Relaxed surfaces of AlInP2 (I-42d)

Miller indices refer to the conventional cell with roughly a = 5.7 Å, c = 11.3 Å. A slab's termination, or an adsorbate's site, needn't be the most stable one. Unless it was free, the lattice is the bulk crystal's, which may come from another functional.

A (110) slab (6 Al, 6 In and 12 P atoms), relaxed in r2SCAN+rVV10:
24
Lattice="6.9295 0 0 -2.2807 6.5434 0 0 0 24.5917" pbc="T T F"
P 0.042 2.567 6.967
P 2.202 5.679 7.173
In 6.704 0.186 7.689
Al 2.046 3.432 7.727
P 3.487 2.315 9.18
In -1.06 3.225 9.187
Al 1.268 6.477 9.189
P -0.977 5.75 9.438
P 2.465 5.778 11.147
In 2.4 3.229 11.329
Al -2.204 6.487 11.342
P 0.013 2.316 11.352
Al -1.063 3.215 13.249
P -1.128 5.588 13.239
In 1.259 6.5 13.262
P 3.605 2.507 13.445
P 0.163 2.478 15.154
Al 2.408 3.205 15.402
P 2.347 5.587 15.411
In -2.201 6.496 15.404
Al 3.186 0.161 16.864
In 5.564 3.458 16.902
P 3.342 2.407 17.419
P -1.098 5.839 17.624

A (102) slab (12 Al, 12 In and 24 P atoms), relaxed in r2SCAN+rVV10:
48
Lattice="5.6757 0 0 0 16.0156 0 0 0 24.5674" pbc="T T F"
P 1.403 4.163 6.968
P 1.203 0.008 7.092
P 1.524 8.02 7.054
P 1.31 11.872 7.178
In 2.54 2.043 7.678
Al 2.528 6.047 7.713
Al 2.526 9.989 7.745
In 2.534 13.989 7.712
In 0.112 4.019 9.183
In 0.087 8.021 9.169
P 4.327 10.116 9.206
Al 0.089 12 9.188
Al 0.108 16.011 9.186
P 4.207 6.011 9.326
P 4.508 14.01 9.282
P 4.378 1.902 9.407
P 1.505 0.098 11.136
P 1.661 3.992 11.248
P 1.334 12.006 11.24
Al 2.938 1.991 11.315
Al 2.922 6 11.331
P 1.481 7.886 11.339
In 2.912 9.997 11.344
In 2.938 13.999 11.324
In 0.074 3.988 13.223
P 4.319 6.099 13.228
Al 0.084 7.985 13.236
In 0.1 16.002 13.243
P 4.172 1.979 13.327
P 4.498 9.993 13.319
Al 0.1 11.994 13.253
P 4.343 13.887 13.431
P 1.37 7.974 15.242
P 1.541 12.083 15.161
P 1.67 15.991 15.285
Al 2.927 1.985 15.379
P 1.489 3.87 15.362
In 2.925 5.964 15.398
In 2.95 9.967 15.385
Al 2.946 13.99 15.381
Al 5.364 3.997 16.822
Al 5.366 7.938 16.855
In 5.378 11.942 16.89
In 5.372 16.011 16.856
P 4.148 2.113 17.39
P 4.362 5.965 17.514
P 4.041 13.977 17.476
P 4.24 9.823 17.599

A (101) slab (12 Al, 12 In and 24 P atoms), relaxed in r2SCAN+rVV10:
48
Lattice="5.6757 0 0 0 12.6435 0 0 0 29.5552" pbc="T T F"
P 2.13 10.288 7.558
In 4.578 1.608 7.989
P 1.402 5.649 8.29
In 2.63 7.882 8.297
P 3.836 11.513 8.5
Al 0.166 10.244 9.094
Al 2.607 3.89 9.274
P 1.48 1.808 9.512
P 4.671 8.235 9.723
Al 0.14 6.238 10.216
Al 2.762 12.579 10.373
P 4.343 4.429 10.761
P 1.362 10.832 11.031
In 0.076 2.442 11.572
In 2.937 8.879 11.595
P 4.117 0.602 12.229
P 1.356 6.916 12.168
In 2.916 5.016 12.815
In 5.656 11.378 13.034
P 1.471 3.062 13.622
P 4.275 9.365 13.694
Al 0.061 7.543 14.072
Al 2.887 1.244 14.151
P 4.486 5.626 14.704
P 1.648 11.994 14.851
Al 0.049 3.732 15.404
Al 2.899 10.076 15.483
P 4.309 1.914 15.933
P 1.438 8.254 15.861
In 2.818 6.241 16.522
In 0.078 12.603 16.74
P 1.279 4.374 17.327
P 4.194 10.703 17.387
In 2.914 2.534 17.983
In 0.099 8.741 17.96
P 4.2 6.787 18.524
P 1.505 0.547 18.794
Al 5.6 5.04 19.182
Al 2.978 11.382 19.34
P 1.833 9.384 19.832
P 4.318 3.168 20.043
Al 5.444 1.086 20.281
Al 3.004 7.376 20.461
P 0.998 6.106 21.056
In 5.468 9.737 21.258
P 4.24 11.97 21.265
In 1.74 3.368 21.566
P 4.968 7.331 21.997

A (211) slab (10 Al, 10 In and 20 P atoms), relaxed in r2SCAN+rVV10 with the first 15 atoms held:
40
Lattice="6.9295 0 0 -0.0438 10.604 0 0 0 26.4805" pbc="T T F"
P 3.495 6.013 11.06
Al 4.605 1.509 11.504
P 2.355 2.143 11.881
In 3.421 8.326 12.123
P 1.044 9.124 12.567
In 2.281 4.538 12.742
P 6.833 5.418 12.984
Al 1.14 0.75 13.361
P 5.82 1.466 13.536
Al 6.886 7.566 13.98
P 4.635 8.199 14.357
In 5.745 3.778 14.6
P 3.369 4.576 15.044
In 4.561 10.594 15.219
P 2.228 0.871 15.461
P 3.181 7.642 7.407
In 5.317 6.389 7.676
P 2.021 3.914 7.828
In 4.473 3.764 8.042
P 1.067 10.598 8.39
Al 3.043 9.505 8.738
Al 2.254 6.019 8.917
In 1.251 2.242 9.543
P 0.076 6.742 9.515
P 5.755 3.01 10.116
In 0.012 9.188 10.189
P 4.527 9.972 10.508
Al 5.75 5.264 10.899
Al 3.445 6.796 15.908
P 1.19 7.546 16.069
Al 2.315 2.953 16.544
P -0.004 3.704 16.957
In 1.347 9.861 17.145
In 6.467 6.18 17.38
P 5.899 10.582 17.457
Al 5.393 2.165 17.854
P 4.227 6.934 18.186
Al 4.272 9.273 18.387
P 3.252 2.27 18.685
P 2.686 0.133 19.195
